Relaxed structures: F-43m InSb(110) on R3m Ga3PO7(11-20)

3 cells of InSb(110) on 3 of Ga3PO7(11-20), with [001] along [0001]; the film is strained by +3.2% and −1.3% in the plane and −1.0% along its normal. The learned potential PET-MAD placed the film on the substrate, for up to three pairs of terminations. DFT then relaxed up to 6 Å on each side of the interface, with the rest of the substrate held and the rest of the film rigid, and the same atoms of each slab alone.

The interface (45 Ga, 30 In, 105 O, 15 P and 30 Sb atoms), relaxed in r2SCAN+rVV10:
225
Lattice="2.9771 6.041 0 -12.2581 6.041 0 0 0 56" pbc="T T F"
O -6.912 5.592 7.223
O -1.834 5.592 7.223
O -9.013 11.633 7.223
O -2.55 2.172 7.543
O -9.729 8.213 7.543
O -4.651 8.213 7.543
Ga -0.999 0.81 7.699
Ga -8.178 6.851 7.699
Ga -3.1 6.851 7.699
O -4.5 3.773 7.991
O 0.578 3.773 7.991
O -6.602 9.814 7.991
P -3.646 2.618 8.553
Ga -5.679 5.201 8.552
Ga -0.601 5.201 8.552
P -10.825 8.659 8.553
P -5.747 8.659 8.553
Ga -7.78 11.242 8.552
O 0.347 1.507 8.846
O -6.832 7.548 8.846
O -1.754 7.548 8.846
O -9.196 6.177 9.066
O -4.117 6.177 9.066
O 0.961 6.177 9.066
O -3.069 2.864 9.947
O -10.249 8.905 9.947
O -5.17 8.905 9.947
O -6.615 5.067 10.236
O -1.537 5.067 10.236
O -8.716 11.108 10.236
Ga -7.94 6.41 10.458
Ga -2.862 6.41 10.458
Ga 2.216 6.41 10.458
Ga -6.938 3.46 11.223
Ga -1.86 3.46 11.223
Ga -9.039 9.501 11.223
O -0.625 2.02 11.318
O -7.805 8.061 11.318
O -2.726 8.061 11.318
O -9.081 5.498 11.585
O -4.002 5.498 11.585
O 1.076 5.498 11.585
Ga -4.533 2.241 12.79
Ga 0.545 2.241 12.79
O -2.912 3.157 12.79
O -5.603 4.089 12.79
O -0.524 4.089 12.79
P -9.985 5.502 12.79
P -4.906 5.502 12.79
P 0.172 5.502 12.79
O -11.116 6.506 12.79
O -6.038 6.506 12.79
O -0.959 6.506 12.79
Ga -6.634 8.282 12.79
O -10.092 9.198 12.79
O -5.013 9.198 12.79
O -7.704 10.13 12.79
O -9.153 5.539 14.053
O -4.075 5.539 14.053
O 1.004 5.539 14.053
O -0.585 2.01 14.288
Ga -6.923 3.419 14.328
Ga -1.845 3.419 14.328
O -7.764 8.051 14.288
O -2.686 8.051 14.288
Ga -9.024 9.46 14.328
Ga -0.794 0.398 15.197
O -6.714 5.03 15.237
O -1.635 5.03 15.237
Ga -7.974 6.439 15.197
Ga -2.895 6.439 15.197
O -8.815 11.071 15.237
O -3.024 2.518 15.472
O -10.204 8.559 15.472
O -5.126 8.559 15.472
O 0.526 1.068 16.735
P -3.856 2.481 16.735
P 1.223 2.481 16.735
O -4.987 3.486 16.735
O 0.091 3.486 16.735
Ga -10.662 5.261 16.735
Ga -5.584 5.261 16.735
Ga -0.505 5.261 16.735
O -9.041 6.177 16.735
O -3.963 6.177 16.735
O 1.116 6.177 16.735
O -6.653 7.109 16.735
O -1.575 7.109 16.735
P -5.957 8.522 16.735
O -7.088 9.527 16.735
O -3.024 2.518 17.998
O -10.204 8.559 17.998
O -5.126 8.559 17.998
O -6.714 5.03 18.233
O -1.635 5.03 18.233
O -8.815 11.071 18.233
Ga -0.794 0.398 18.273
Ga -7.974 6.439 18.273
Ga -2.895 6.439 18.273
Ga -6.923 3.419 19.142
Ga -1.845 3.419 19.142
Ga -9.024 9.46 19.142
O -0.585 2.01 19.182
O -7.764 8.051 19.182
O -2.686 8.051 19.182
O -9.153 5.539 19.417
O -4.075 5.539 19.417
O 1.004 5.539 19.417
Ga -4.533 2.241 20.68
Ga 0.545 2.241 20.68
O -2.912 3.157 20.68
O -5.603 4.089 20.68
O -0.524 4.089 20.68
P -9.985 5.502 20.68
P -4.906 5.502 20.68
P 0.172 5.502 20.68
O -11.116 6.506 20.68
O -6.038 6.506 20.68
O -0.959 6.506 20.68
Ga -6.634 8.282 20.68
O -10.092 9.198 20.68
O -5.013 9.198 20.68
O -7.704 10.13 20.68
O -9.185 5.546 21.956
O -4.077 5.511 21.951
O 1.005 5.543 21.965
O -2.804 7.938 22.085
O -0.564 2.006 22.187
Ga -1.835 3.409 22.198
O -7.716 8.09 22.207
Ga -8.996 9.476 22.178
Ga -3.972 9.408 22.266
O -6.801 5.066 23.036
Ga -0.779 0.41 23.095
O -3.086 2.389 23.123
Ga -2.906 6.381 23.133
Ga -8.037 6.474 23.082
O -10.181 8.417 23.147
O -1.642 4.949 23.208
O -8.852 11.021 23.25
O -5.119 8.641 23.593
O -5.195 3.347 24.171
P -3.98 2.459 24.352
O 0.362 3.659 24.533
Ga -5.703 5.105 24.534
O -1.553 7.071 24.525
P -10.846 8.614 24.497
Ga -0.425 5.38 24.619
O -3.967 5.806 24.627
O -9.105 6.042 24.624
O -6.769 7.128 24.646
O 1.194 6.345 24.723
O -11.65 7.251 24.654
Ga -7.752 11.19 24.769
P -5.936 8.46 24.859
O -7.003 9.527 25.114
O -3.161 2.927 25.57
O -9.808 8.73 25.585
Ga -3.132 4.776 25.938
Ga -7.894 6.13 26.038
Ga -0.58 0.822 26.103
O -6.579 4.915 26.107
O -5.073 8.27 26.1
O -1.341 5.139 26.218
O -8.833 11.333 26.343
In -9.525 9.645 27.491
Sb 0.003 2.62 28.034
In -5.37 7.621 28.071
Sb -4.091 5.147 28.286
Sb -8.156 7.303 28.268
In -1.296 5.103 28.374
Sb -8.719 10.851 30.132
In -4.759 3.36 30.33
In -8.953 5.506 30.315
Sb -0.344 6.96 30.273
Sb -4.56 9.109 30.301
In -0.531 1.291 30.421
Sb 0.087 2.965 32.554
Sb -3.999 4.979 32.554
In -1.209 5.486 32.553
Sb -8.085 6.992 32.554
In -5.295 7.499 32.553
In -9.381 9.513 32.553
In -0.654 1.458 34.839
In -4.74 3.472 34.839
In -8.826 5.486 34.839
Sb -0.467 6.992 34.839
Sb -4.553 9.006 34.839
Sb -8.639 11.02 34.839
Sb 0.087 2.965 37.125
Sb -3.999 4.979 37.125
In -1.209 5.486 37.124
Sb -8.085 6.992 37.125
In -5.295 7.499 37.124
In -9.381 9.513 37.124
In -0.654 1.458 39.41
In -4.74 3.472 39.41
In -8.826 5.486 39.41
Sb -0.467 6.992 39.41
Sb -4.553 9.006 39.41
Sb -8.639 11.02 39.41
Sb 0.087 2.965 41.696
Sb -3.999 4.979 41.696
In -1.209 5.486 41.695
Sb -8.085 6.992 41.696
In -5.295 7.499 41.695
In -9.381 9.513 41.695
In -0.654 1.458 43.981
In -4.74 3.472 43.981
In -8.826 5.486 43.981
Sb -0.467 6.992 43.981
Sb -4.553 9.006 43.981
Sb -8.639 11.02 43.981
Sb 0.111 3.006 46.242
Sb -3.975 5.02 46.242
Sb -8.061 7.033 46.242
In -1.186 5.527 46.32
In -5.272 7.54 46.32
In -9.358 9.554 46.32
In -0.872 1.036 47.962
In -4.958 3.049 47.962
In -9.045 5.063 47.962
Sb -0.555 6.829 48.783
Sb -4.641 8.843 48.783
Sb -8.727 10.856 48.783

The strained slab of F-43m InSb(110) alone (30 In and 30 Sb atoms), relaxed in r2SCAN+rVV10:
60
Lattice="2.9771 6.041 0 -12.2581 6.041 0 0 0 34.56" pbc="T T F"
Sb -4.1 4.776 6.75
Sb -8.185 6.788 6.749
Sb -0.012 2.763 6.751
In -1.438 5.025 7.587
In -5.523 7.039 7.585
In -9.608 9.052 7.587
In -0.645 1.478 9.211
In -4.731 3.491 9.21
In -8.817 5.505 9.21
Sb -0.46 7.005 9.312
Sb -4.546 9.019 9.311
Sb -8.633 11.033 9.312
Sb 0.067 2.931 11.566
Sb -4.019 4.944 11.566
In -1.229 5.451 11.565
Sb -8.105 6.958 11.566
In -5.315 7.465 11.565
In -9.401 9.479 11.565
In -0.675 1.424 13.851
In -4.761 3.438 13.851
In -8.847 5.451 13.851
Sb -0.488 6.958 13.851
Sb -4.574 8.972 13.851
Sb -8.66 10.985 13.851
Sb 0.067 2.931 16.137
Sb -4.019 4.944 16.137
In -1.229 5.451 16.136
Sb -8.105 6.958 16.137
In -5.315 7.465 16.136
In -9.401 9.479 16.136
In -0.675 1.424 18.422
In -4.761 3.438 18.422
In -8.847 5.451 18.422
Sb -0.488 6.958 18.422
Sb -4.574 8.972 18.422
Sb -8.66 10.985 18.422
Sb 0.067 2.931 20.708
Sb -4.019 4.944 20.708
In -1.229 5.451 20.707
Sb -8.105 6.958 20.708
In -5.315 7.465 20.707
In -9.401 9.479 20.707
In -0.675 1.424 22.993
In -4.761 3.438 22.993
In -8.847 5.451 22.993
Sb -0.488 6.958 22.993
Sb -4.574 8.972 22.993
Sb -8.66 10.985 22.993
Sb 0.09 2.972 25.254
Sb -3.996 4.985 25.254
In -1.206 5.492 25.332
Sb -8.082 6.999 25.254
In -5.292 7.506 25.332
In -9.378 9.52 25.332
In -0.893 1.001 26.974
In -4.979 3.015 26.974
In -9.065 5.029 26.974
Sb -0.576 6.795 27.795
Sb -4.662 8.809 27.795
Sb -8.748 10.822 27.795

The interface (45 Ga, 30 In, 105 O, 15 P and 30 Sb atoms), relaxed in r2SCAN+rVV10:
225
Lattice="2.9771 6.041 0 -12.2581 6.041 0 0 0 56" pbc="T T F"
O -6.215 5.158 7.202
O -1.137 5.158 7.202
O -8.316 11.199 7.202
O -3.241 2.683 7.547
O -10.421 8.724 7.547
O -5.342 8.724 7.547
Ga -6.81 3.605 7.608
Ga -1.731 3.605 7.608
Ga -8.911 9.646 7.608
O -5.353 3.301 8.796
O -0.274 3.301 8.796
O -7.454 9.342 8.796
P -4.025 2.513 8.897
P 1.054 2.513 8.897
Ga -10.577 5.542 8.898
Ga -5.498 5.542 8.898
Ga -0.42 5.542 8.898
O -8.943 6.174 8.924
O -3.864 6.174 8.924
O 1.214 6.174 8.924
P -6.126 8.554 8.897
O -11.637 7.12 9.024
O -6.559 7.12 9.024
O -1.481 7.12 9.024
O -3.169 2.976 10.039
O -10.349 9.017 10.039
O -5.271 9.017 10.039
O -6.618 5.052 10.389
O -1.54 5.052 10.389
Ga -7.96 6.404 10.413
Ga -2.882 6.404 10.413
Ga 2.196 6.404 10.413
O -8.719 11.093 10.389
O -0.617 2.017 11.347
Ga -6.904 3.471 11.324
Ga -1.825 3.471 11.324
O -7.797 8.058 11.347
O -2.719 8.058 11.347
Ga -9.005 9.512 11.324
O -9.111 5.531 11.62
O -4.033 5.531 11.62
O 1.045 5.531 11.62
Ga -4.533 2.241 12.849
Ga 0.545 2.241 12.849
O -2.912 3.157 12.849
O -5.603 4.089 12.849
O -0.524 4.089 12.849
P -9.985 5.502 12.849
P -4.906 5.502 12.849
P 0.172 5.502 12.849
O -11.116 6.506 12.849
O -6.038 6.506 12.849
O -0.959 6.506 12.849
Ga -6.634 8.282 12.849
O -10.092 9.198 12.849
O -5.013 9.198 12.849
O -7.704 10.13 12.849
O -9.153 5.539 14.112
O -4.075 5.539 14.112
O 1.004 5.539 14.112
O -0.585 2.01 14.347
O -7.764 8.051 14.347
O -2.686 8.051 14.347
Ga -6.923 3.419 14.387
Ga -1.845 3.419 14.387
Ga -9.024 9.46 14.387
Ga -0.794 0.398 15.255
O -6.714 5.03 15.296
O -1.635 5.03 15.296
Ga -7.974 6.439 15.255
Ga -2.895 6.439 15.255
O -8.815 11.071 15.296
O -3.024 2.518 15.53
O -10.204 8.559 15.53
O -5.126 8.559 15.53
O 0.526 1.068 16.794
P -3.856 2.481 16.794
P 1.223 2.481 16.794
O -4.987 3.486 16.794
O 0.091 3.486 16.794
Ga -10.662 5.261 16.794
Ga -5.584 5.261 16.794
Ga -0.505 5.261 16.794
O -9.041 6.177 16.794
O -3.963 6.177 16.794
O 1.116 6.177 16.794
O -6.653 7.109 16.794
O -1.575 7.109 16.794
P -5.957 8.522 16.794
O -7.088 9.527 16.794
O -3.024 2.518 18.057
O -10.204 8.559 18.057
O -5.126 8.559 18.057
Ga -0.794 0.398 18.332
O -6.714 5.03 18.292
O -1.635 5.03 18.292
Ga -7.974 6.439 18.332
Ga -2.895 6.439 18.332
O -8.815 11.071 18.292
O -0.585 2.01 19.241
Ga -6.923 3.419 19.201
Ga -1.845 3.419 19.201
O -7.764 8.051 19.241
O -2.686 8.051 19.241
Ga -9.024 9.46 19.201
O -9.153 5.539 19.475
O -4.075 5.539 19.475
O 1.004 5.539 19.475
Ga -4.533 2.241 20.739
Ga 0.545 2.241 20.739
O -2.912 3.157 20.739
O -5.603 4.089 20.739
O -0.524 4.089 20.739
P -9.985 5.502 20.739
P -4.906 5.502 20.739
P 0.172 5.502 20.739
O -11.116 6.506 20.739
O -6.038 6.506 20.739
O -0.959 6.506 20.739
Ga -6.634 8.282 20.739
O -10.092 9.198 20.739
O -5.013 9.198 20.739
O -7.704 10.13 20.739
O -9.133 5.536 21.993
O -4.045 5.534 21.979
O 0.984 5.536 22.023
O -0.655 1.987 22.211
O -7.778 8.03 22.243
Ga -8.984 9.466 22.223
Ga -1.863 3.444 22.273
Ga -6.905 3.453 22.27
O -2.689 8.062 22.275
Ga 2.175 6.415 23.144
O -8.819 11.063 23.147
O -1.645 5.034 23.209
Ga -7.954 6.425 23.217
Ga -2.942 6.442 23.215
O -10.39 8.768 23.234
O -6.672 5.021 23.268
O -5.315 8.762 23.31
O -3.09 2.659 23.469
P 1.161 2.497 24.526
Ga -10.579 5.442 24.502
O -11.688 7.114 24.536
P -5.99 8.573 24.64
O -0.134 3.343 24.681
Ga -0.628 5.306 24.749
Ga -5.543 5.428 24.738
O -3.956 6.223 24.686
O -9.032 6.261 24.653
O -1.44 7.037 24.746
O -7.304 9.469 24.732
P -3.825 2.415 24.764
O 1.158 5.976 24.755
O -6.563 7.158 24.765
O -5.098 3.315 24.896
O -10.219 8.794 25.75
O -5.141 8.995 25.823
O -2.939 2.592 26
O -8.61 11.174 26.136
Ga -8.457 9.288 26.267
Ga -1.1 2.902 26.437
Ga -3.368 9.156 26.412
O -1.147 4.771 26.472
O -6.203 4.961 26.454
Sb 1.962 6.084 26.651
Sb -3.424 7.137 28.029
In -6.156 6.291 28.092
In 1.098 2.933 28.454
Sb -8.147 8.31 28.548
In -1.205 5.352 28.551
Sb -3.038 3.223 30.017
Sb -11.594 6.738 30.22
In -7.094 10.382 30.191
Sb -7.259 4.852 30.282
In 0.8 6.552 30.304
In -2.843 8.518 30.396
In -2.473 4.376 32.536
Sb 0.316 4.884 32.537
In -6.559 6.39 32.536
Sb -3.77 6.897 32.537
In -10.645 8.403 32.536
Sb -7.856 8.911 32.537
Sb -3.216 2.87 34.822
Sb -7.302 4.884 34.822
In 1.059 6.39 34.821
Sb -11.388 6.897 34.822
In -3.027 8.403 34.821
In -7.113 10.417 34.821
In -2.473 4.376 37.107
Sb 0.316 4.884 37.108
In -6.559 6.39 37.107
Sb -3.77 6.897 37.108
In -10.645 8.403 37.107
Sb -7.856 8.911 37.108
Sb -3.216 2.87 39.393
Sb -7.302 4.884 39.393
In 1.059 6.39 39.392
Sb -11.388 6.897 39.393
In -3.027 8.403 39.392
In -7.113 10.417 39.392
In -2.473 4.376 41.678
Sb 0.316 4.884 41.679
In -6.559 6.39 41.678
Sb -3.77 6.897 41.679
In -10.645 8.403 41.678
Sb -7.856 8.911 41.679
Sb -3.216 2.87 43.964
Sb -7.302 4.884 43.964
In 1.059 6.39 43.963
Sb -11.388 6.897 43.964
In -3.027 8.403 43.963
In -7.113 10.417 43.963
Sb 0.298 4.84 46.224
Sb -3.788 6.854 46.224
Sb -7.875 8.867 46.224
In -2.491 4.333 46.303
In -6.577 6.346 46.303
In -10.663 8.36 46.303
In 1.261 6.82 47.945
In -2.825 8.834 47.945
In -6.911 10.848 47.945
Sb -3.14 3.039 48.766
Sb -7.226 5.053 48.766
Sb -11.312 7.067 48.766
